Relaxed structures: Pmmn TaNi3(010) on Im-3m W(110)

3 cells of TaNi3(010) on 8 of W(110), with [001] along [1-10]; the film is strained by +0.3% and −0.6% in the plane and +0.3% along its normal. The learned potential PET-MAD placed the film on the substrate, for up to three pairs of terminations. DFT then relaxed up to 6 Å on each side of the interface, with the rest of the substrate held and the rest of the film rigid, and the same atoms of each slab alone.

The interface (45 Ni, 15 Ta and 48 W atoms), relaxed in r2SCAN+rVV10:
108
Lattice="-3.6475 2.5792 0 -7.295 -10.3168 0 0 0 38.4" pbc="T T F"
W -9.118 -9.024 7.097
W -6.382 -9.024 7.097
W -7.294 -6.445 7.097
W -4.559 -6.445 7.097
W -5.47 -3.866 7.097
W -2.735 -3.866 7.097
W -3.647 -1.287 7.097
W -0.911 -1.287 7.097
W -7.294 -10.315 9.248
W -8.206 -7.736 9.248
W -5.47 -7.736 9.248
W -6.382 -5.157 9.248
W -3.646 -5.157 9.248
W -4.558 -2.578 9.248
W -1.822 -2.578 9.248
W -2.734 0.001 9.248
W -6.383 -9.027 11.476
W -7.295 -6.448 11.476
W -4.559 -6.448 11.476
W -5.471 -3.869 11.476
W -2.736 -3.869 11.476
W -3.647 -1.29 11.476
W -0.912 -1.29 11.476
W -1.824 1.29 11.476
W -8.22 -7.748 13.684
W -5.475 -7.735 13.68
W -6.378 -5.143 13.684
W -3.636 -5.14 13.712
W -4.55 -2.569 13.741
W -5.469 -0.002 13.745
W -2.742 -0.012 13.741
W -0.014 -0.017 13.712
W -7.312 -6.436 15.848
W -6.39 -9.025 15.883
W -4.564 -6.443 15.883
W -5.47 -3.859 15.937
W -1.832 1.285 15.937
W -6.374 -1.293 16.021
W -3.639 -1.295 16.039
W -4.553 1.282 16.021
W -7.263 -10.218 18.145
W -8.145 -7.653 18.052
W -5.505 -7.714 18.104
W -6.442 -5.245 18.052
W -3.73 -5.221 18.145
W -4.565 -2.666 18.277
W -5.469 -0.002 18.301
W -2.656 0.034 18.277
Ni -8.935 -8.383 20.06
Ni -6.017 -4.259 20.06
Ni -6.149 -1.858 20.108
Ni -3.789 -1.19 20.126
Ni -3.947 1.258 20.108
Ni -8.299 -5.741 20.176
Ni -6.603 -6.938 20.952
Ta -6.839 -9.368 21.186
Ta -4.391 -5.907 21.185
Ni -4.38 -3.244 21.299
Ni -2.05 0.052 21.299
Ta -2.011 -2.448 21.416
Ni -8.616 -8.08 22.477
Ni -8.543 -5.566 22.539
Ni -6.197 -4.66 22.477
Ni -6.173 -2.115 22.575
Ni -3.809 -1.176 22.625
Ni -3.712 1.366 22.575
Ta -6.702 -6.868 23.689
Ni -6.715 -9.431 23.759
Ni -4.29 -6.002 23.759
Ta -4.321 -3.423 23.8
Ta -1.861 0.055 23.8
Ni -1.885 -2.537 23.855
Ni -8.611 -8.061 25.03
Ni -8.58 -5.54 25.029
Ni -6.213 -4.671 25.03
Ni -6.16 -2.113 25.072
Ni -3.778 -1.198 25.082
Ni -3.71 1.352 25.072
Ta -6.837 -9.352 26.311
Ni -6.831 -6.777 26.311
Ta -4.405 -5.913 26.311
Ni -4.399 -3.338 26.311
Ta -1.974 -2.474 26.311
Ni -1.967 0.101 26.311
Ni -8.638 -8.079 27.565
Ni -8.579 -5.541 27.578
Ni -6.207 -4.64 27.565
Ni -6.147 -2.102 27.578
Ni -3.775 -1.201 27.565
Ni -3.715 1.337 27.578
Ni -6.736 -9.425 28.842
Ni -4.304 -5.986 28.842
Ni -1.872 -2.547 28.842
Ta -6.732 -6.851 28.867
Ta -4.301 -3.412 28.867
Ta -1.869 0.027 28.867
Ni -8.65 -8.072 30.129
Ni -8.564 -5.552 30.133
Ni -6.218 -4.633 30.129
Ni -6.132 -2.113 30.133
Ni -3.787 -1.194 30.129
Ni -3.701 1.326 30.133
Ta -6.868 -9.328 31.217
Ta -4.437 -5.889 31.217
Ta -2.005 -2.45 31.217
Ni -6.798 -6.801 31.326
Ni -4.367 -3.362 31.326
Ni -1.935 0.076 31.326

The strained slab of Pmmn TaNi3(010) alone (45 Ni and 15 Ta atoms), relaxed in r2SCAN+rVV10:
60
Lattice="-3.6475 2.5792 0 -7.295 -10.3168 0 0 0 25.6" pbc="T T F"
Ni -8.679 -8.048 7.18
Ni -8.589 -5.533 7.228
Ni -6.247 -4.609 7.18
Ni -6.157 -2.094 7.228
Ni -3.816 -1.171 7.18
Ni -3.726 1.345 7.228
Ni -6.836 -6.772 8.229
Ni -4.404 -3.333 8.229
Ni -1.973 0.105 8.229
Ta -6.856 -9.338 8.362
Ta -4.424 -5.899 8.362
Ta -1.992 -2.46 8.362
Ni -8.648 -8.07 9.62
Ni -8.579 -5.54 9.642
Ni -6.216 -4.631 9.62
Ni -6.147 -2.101 9.642
Ni -3.785 -1.192 9.62
Ni -3.716 1.338 9.642
Ta -6.731 -6.847 10.838
Ta -4.299 -3.408 10.838
Ta -1.867 0.031 10.838
Ni -6.739 -9.42 10.863
Ni -4.308 -5.981 10.863
Ni -1.876 -2.542 10.863
Ni -8.64 -8.076 12.12
Ni -8.584 -5.536 12.127
Ni -6.208 -4.637 12.12
Ni -6.153 -2.097 12.127
Ni -3.776 -1.198 12.12
Ni -3.721 1.342 12.127
Ta -6.841 -9.348 13.383
Ni -6.835 -6.773 13.383
Ta -4.41 -5.909 13.383
Ni -4.403 -3.334 13.383
Ta -1.978 -2.47 13.383
Ni -1.972 0.105 13.383
Ni -8.643 -8.075 14.637
Ni -8.583 -5.537 14.65
Ni -6.211 -4.636 14.637
Ni -6.151 -2.098 14.65
Ni -3.779 -1.197 14.637
Ni -3.72 1.341 14.65
Ni -6.74 -9.421 15.913
Ta -6.736 -6.847 15.938
Ni -4.308 -5.983 15.913
Ta -4.305 -3.408 15.938
Ni -1.876 -2.544 15.913
Ta -1.873 0.031 15.938
Ni -8.654 -8.068 17.201
Ni -8.568 -5.548 17.204
Ni -6.222 -4.629 17.201
Ni -6.136 -2.109 17.204
Ni -3.791 -1.19 17.201
Ni -3.705 1.33 17.204
Ta -6.873 -9.324 18.288
Ta -4.441 -5.885 18.288
Ta -2.009 -2.446 18.288
Ni -6.803 -6.798 18.398
Ni -4.371 -3.359 18.398
Ni -1.939 0.08 18.398

The interface (45 Ni, 15 Ta and 48 W atoms), relaxed in r2SCAN+rVV10:
108
Lattice="-3.6475 2.5792 0 -7.295 -10.3168 0 0 0 38.4" pbc="T T F"
W -9.118 -9.024 6.803
W -6.382 -9.024 6.803
W -7.294 -6.445 6.803
W -4.559 -6.445 6.803
W -5.47 -3.866 6.803
W -2.735 -3.866 6.803
W -3.647 -1.287 6.803
W -0.911 -1.287 6.803
W -7.294 -10.315 8.954
W -8.206 -7.736 8.954
W -5.47 -7.736 8.954
W -6.382 -5.157 8.954
W -3.646 -5.157 8.954
W -4.558 -2.578 8.954
W -1.822 -2.578 8.954
W -2.734 0.001 8.954
W -6.383 -9.027 11.182
W -7.295 -6.448 11.182
W -4.559 -6.448 11.182
W -5.471 -3.869 11.182
W -2.736 -3.869 11.182
W -3.647 -1.29 11.182
W -0.912 -1.29 11.182
W -1.824 1.29 11.182
W -10.937 -7.732 13.428
W -8.202 -7.732 13.425
W -5.472 -7.737 13.439
W -6.386 -5.165 13.425
W -7.299 -2.586 13.428
W -4.565 -2.586 13.408
W -1.826 -2.578 13.401
W -2.731 0.008 13.408
W -2.742 -3.875 15.631
W -3.654 -1.285 15.605
W -0.908 -1.281 15.631
W -10.024 -6.444 15.676
W -7.298 -6.446 15.689
W -8.208 -3.877 15.676
W -5.468 -3.87 15.664
W -1.821 1.287 15.664
W -1.848 -2.562 17.821
W -4.546 -2.544 17.829
W -2.764 -0.024 17.829
W -8.218 -7.764 17.907
W -5.505 -7.713 17.923
W -6.362 -5.14 17.907
W -7.248 -2.555 17.89
W -3.654 2.527 17.89
Ni -7.717 -6.15 19.715
Ni -5.144 -3.874 19.752
Ni -1.709 0.984 19.752
Ni -2.727 -3.664 20
Ni -1.102 -1.366 20
Ta -3.862 -1.138 20.111
Ni -6.029 -7.343 20.5
Ta -10.051 -7.21 20.476
Ta -7.495 -3.595 20.476
Ni -7.994 -8.501 21.82
Ni -5.592 -5.104 21.82
Ni -5.316 -2.618 21.765
Ni -2.951 0.727 21.765
Ni -7.902 -6.018 21.914
Ni -2.683 -1.971 21.902
Ni -9.689 -7.33 23.033
Ta -3.532 -3.991 22.994
Ni -7.261 -3.896 23.034
Ni -4.582 -0.628 22.958
Ta -1.062 -0.498 22.994
Ta -6.027 -7.344 23.063
Ni -7.907 -8.603 24.311
Ni -7.851 -6.054 24.334
Ni -5.467 -5.152 24.311
Ni -5.373 -2.633 24.286
Ni -2.97 -1.768 24.325
Ni -2.956 0.786 24.286
Ta -9.728 -7.306 25.553
Ni -6.074 -7.311 25.553
Ta -7.296 -3.868 25.553
Ni -3.642 -3.872 25.553
Ta -4.864 -0.429 25.553
Ni -1.211 -0.433 25.553
Ni -7.878 -8.615 26.81
Ni -7.821 -6.075 26.811
Ni -5.447 -5.176 26.81
Ni -5.39 -2.636 26.811
Ni -3.015 -1.737 26.81
Ni -2.958 0.803 26.811
Ni -9.629 -7.377 28.081
Ta -5.971 -7.386 28.104
Ni -7.197 -3.938 28.081
Ta -3.539 -3.947 28.104
Ni -4.765 -0.499 28.081
Ta -1.107 -0.508 28.104
Ni -7.787 -6.1 29.269
Ni -5.355 -2.661 29.269
Ni -2.924 0.778 29.269
Ni -7.891 -8.606 29.373
Ni -5.459 -5.167 29.373
Ni -3.027 -1.729 29.373
Ta -9.75 -7.291 30.531
Ta -7.319 -3.852 30.531
Ta -4.887 -0.413 30.531
Ni -6.027 -7.345 30.654
Ni -3.595 -3.906 30.654
Ni -1.164 -0.467 30.654
Ni -7.779 -6.099 31.593
Ni -5.348 -2.66 31.593
Ni -2.916 0.779 31.593

The strained slab of Pmmn TaNi3(010) alone (45 Ni and 15 Ta atoms), relaxed in r2SCAN+rVV10:
60
Lattice="-3.6475 2.5792 0 -7.295 -10.3168 0 0 0 25.6" pbc="T T F"
Ni -7.797 -6.085 6.763
Ni -5.366 -2.651 6.763
Ni -2.931 0.792 6.763
Ni -6.034 -7.338 7.678
Ni -3.6 -3.899 7.678
Ni -1.169 -0.462 7.678
Ta -9.774 -7.272 7.828
Ta -7.343 -3.833 7.828
Ta -4.909 -0.396 7.828
Ni -7.903 -8.596 8.977
Ni -5.472 -5.156 8.977
Ni -3.038 -1.718 8.976
Ni -7.789 -6.097 9.081
Ni -5.356 -2.659 9.082
Ni -2.925 0.78 9.082
Ta -5.968 -7.385 10.246
Ta -3.535 -3.947 10.246
Ta -1.103 -0.508 10.246
Ni -9.633 -7.372 10.273
Ni -7.202 -3.933 10.274
Ni -4.769 -0.495 10.273
Ni -7.884 -8.609 11.54
Ni -7.824 -6.073 11.544
Ni -5.452 -5.17 11.54
Ni -5.392 -2.634 11.544
Ni -3.02 -1.732 11.539
Ni -2.96 0.805 11.544
Ta -9.732 -7.303 12.801
Ni -6.078 -7.307 12.801
Ta -7.3 -3.864 12.801
Ni -3.646 -3.868 12.801
Ta -4.868 -0.425 12.801
Ni -1.215 -0.429 12.801
Ni -7.882 -8.612 14.058
Ni -7.825 -6.072 14.058
Ni -5.451 -5.173 14.058
Ni -5.393 -2.633 14.058
Ni -3.019 -1.734 14.058
Ni -2.962 0.806 14.058
Ni -9.633 -7.374 15.329
Ni -7.201 -3.935 15.329
Ni -4.769 -0.496 15.329
Ta -5.975 -7.383 15.351
Ta -3.543 -3.944 15.351
Ta -1.111 -0.505 15.351
Ni -7.791 -6.096 16.517
Ni -5.359 -2.658 16.517
Ni -2.928 0.781 16.517
Ni -7.895 -8.603 16.621
Ni -5.463 -5.164 16.621
Ni -3.031 -1.725 16.621
Ta -9.754 -7.287 17.778
Ta -7.322 -3.848 17.778
Ta -4.891 -0.41 17.778
Ni -6.031 -7.342 17.901
Ni -3.599 -3.903 17.901
Ni -1.168 -0.464 17.901
Ni -7.783 -6.096 18.841
Ni -5.352 -2.657 18.841
Ni -2.92 0.782 18.841

The interface (45 Ni, 15 Ta and 48 W atoms), relaxed in r2SCAN+rVV10:
108
Lattice="-3.6475 2.5792 0 -7.295 -10.3168 0 0 0 38.4" pbc="T T F"
W -9.118 -9.024 6.959
W -6.382 -9.024 6.959
W -7.294 -6.445 6.959
W -4.559 -6.445 6.959
W -5.47 -3.866 6.959
W -2.735 -3.866 6.959
W -3.647 -1.287 6.959
W -0.911 -1.287 6.959
W -7.294 -10.315 9.11
W -8.206 -7.736 9.11
W -5.47 -7.736 9.11
W -6.382 -5.157 9.11
W -3.646 -5.157 9.11
W -4.558 -2.578 9.11
W -1.822 -2.578 9.11
W -2.734 0.001 9.11
W -6.383 -9.027 11.338
W -7.295 -6.448 11.338
W -4.559 -6.448 11.338
W -5.471 -3.869 11.338
W -2.736 -3.869 11.338
W -3.647 -1.29 11.338
W -0.912 -1.29 11.338
W -1.824 1.29 11.338
W -4.562 -2.59 13.545
W -2.726 0.006 13.546
W -7.289 -10.3 13.583
W -8.211 -7.721 13.59
W -5.483 -7.729 13.607
W -6.4 -5.16 13.589
W -3.661 -5.169 13.582
W -5.464 -0.005 13.566
W -9.118 -9.008 15.8
W -5.488 -3.875 15.799
W -6.361 -1.289 15.768
W -3.627 -1.304 15.753
W -4.552 1.269 15.768
W -6.411 -9.009 15.852
W -7.324 -6.427 15.88
W -4.585 -6.427 15.851
W -4.471 -2.521 17.895
W -2.76 -0.102 17.895
W -3.59 -5.037 18.032
W -0.094 -0.092 18.034
W -8.304 -7.744 18.073
W -5.534 -7.693 18.141
W -6.407 -5.064 18.07
W -5.388 -0.058 18.19
Ni -6.75 -9.08 19.933
Ni -4.625 -6.086 19.93
Ni -2.896 -1.824 20.086
Ta -5.29 -3.4 20.192
Ta -2.209 0.958 20.194
Ta -7.397 -6.368 20.309
Ni -4.605 -0.606 21.232
Ni -3.24 -4.241 21.308
Ni -0.726 -0.685 21.309
Ni -5.598 -7.643 21.59
Ni -9.311 -7.494 21.722
Ni -6.981 -4.191 21.727
Ta -2.672 -1.974 22.613
Ta -7.547 -8.869 22.726
Ta -5.095 -5.395 22.728
Ni -5.069 -2.796 22.655
Ni -2.696 0.56 22.657
Ni -7.485 -6.31 22.834
Ni -3.186 -4.165 23.933
Ni -0.778 -0.759 23.934
Ni -4.474 -0.7 23.919
Ni -5.616 -7.63 24.031
Ni -9.336 -7.6 24.074
Ni -6.884 -4.132 24.076
Ta -4.976 -2.893 25.21
Ni -2.556 -2.056 25.212
Ta -2.573 0.506 25.211
Ni -7.453 -8.939 25.265
Ta -7.405 -6.365 25.287
Ni -4.994 -5.461 25.266
Ni -9.325 -7.585 26.513
Ni -5.621 -7.627 26.511
Ni -3.189 -4.188 26.511
Ni -6.893 -4.146 26.513
Ni -4.462 -0.707 26.513
Ni -0.758 -0.749 26.511
Ta -7.527 -8.858 27.795
Ni -7.521 -6.282 27.766
Ta -5.095 -5.419 27.795
Ni -5.089 -2.844 27.766
Ta -2.664 -1.98 27.795
Ni -2.657 0.595 27.766
Ni -9.325 -7.585 28.99
Ni -5.626 -7.621 29
Ni -3.194 -4.182 29
Ni -6.893 -4.146 28.99
Ni -4.462 -0.707 28.99
Ni -0.762 -0.744 29
Ta -7.423 -6.349 30.269
Ta -4.991 -2.91 30.269
Ta -2.559 0.529 30.269
Ni -7.421 -8.933 30.362
Ni -4.989 -5.494 30.362
Ni -2.558 -2.055 30.362
Ni -9.309 -7.597 31.414
Ni -5.595 -7.645 31.433
Ni -6.878 -4.158 31.414
Ni -3.164 -4.206 31.433
Ni -0.732 -0.767 31.433
Ni -4.446 -0.719 31.414

The strained slab of Pmmn TaNi3(010) alone (45 Ni and 15 Ta atoms), relaxed in r2SCAN+rVV10:
60
Lattice="-3.6475 2.5792 0 -7.295 -10.3168 0 0 0 25.6" pbc="T T F"
Ni -7.471 -8.893 7.165
Ni -5.039 -5.454 7.165
Ni -2.607 -2.015 7.165
Ta -7.379 -6.379 7.333
Ta -4.947 -2.94 7.333
Ta -2.515 0.499 7.333
Ni -9.359 -7.558 8.386
Ni -5.616 -7.625 8.421
Ni -3.184 -4.186 8.421
Ni -6.927 -4.119 8.386
Ni -4.496 -0.68 8.386
Ni -0.752 -0.747 8.421
Ta -7.549 -8.838 9.638
Ta -5.117 -5.399 9.638
Ta -2.685 -1.96 9.638
Ni -7.54 -6.264 9.693
Ni -5.109 -2.825 9.693
Ni -2.677 0.614 9.693
Ni -9.353 -7.562 10.948
Ni -6.921 -4.123 10.948
Ni -4.489 -0.684 10.948
Ni -5.639 -7.609 10.964
Ni -3.207 -4.17 10.965
Ni -0.775 -0.731 10.965
Ni -7.454 -8.904 12.206
Ta -7.438 -6.336 12.223
Ni -5.023 -5.466 12.206
Ta -5.007 -2.897 12.223
Ni -2.591 -2.027 12.206
Ta -2.575 0.542 12.223
Ni -9.348 -7.564 13.477
Ni -5.644 -7.606 13.475
Ni -3.212 -4.168 13.475
Ni -6.916 -4.125 13.477
Ni -4.484 -0.686 13.477
Ni -0.78 -0.729 13.475
Ni -7.543 -6.262 14.73
Ni -5.112 -2.823 14.73
Ni -2.68 0.616 14.73
Ta -7.55 -8.837 14.76
Ta -5.118 -5.398 14.76
Ta -2.686 -1.959 14.76
Ni -9.348 -7.565 15.955
Ni -5.649 -7.601 15.964
Ni -3.217 -4.162 15.964
Ni -6.916 -4.126 15.955
Ni -4.484 -0.687 15.955
Ni -0.785 -0.723 15.964
Ta -7.446 -6.328 17.233
Ta -5.014 -2.889 17.233
Ta -2.582 0.55 17.233
Ni -7.444 -8.912 17.327
Ni -5.012 -5.473 17.327
Ni -2.581 -2.034 17.327
Ni -9.332 -7.577 18.378
Ni -5.618 -7.624 18.398
Ni -3.186 -4.186 18.398
Ni -6.9 -4.138 18.378
Ni -4.469 -0.699 18.378
Ni -0.755 -0.747 18.398
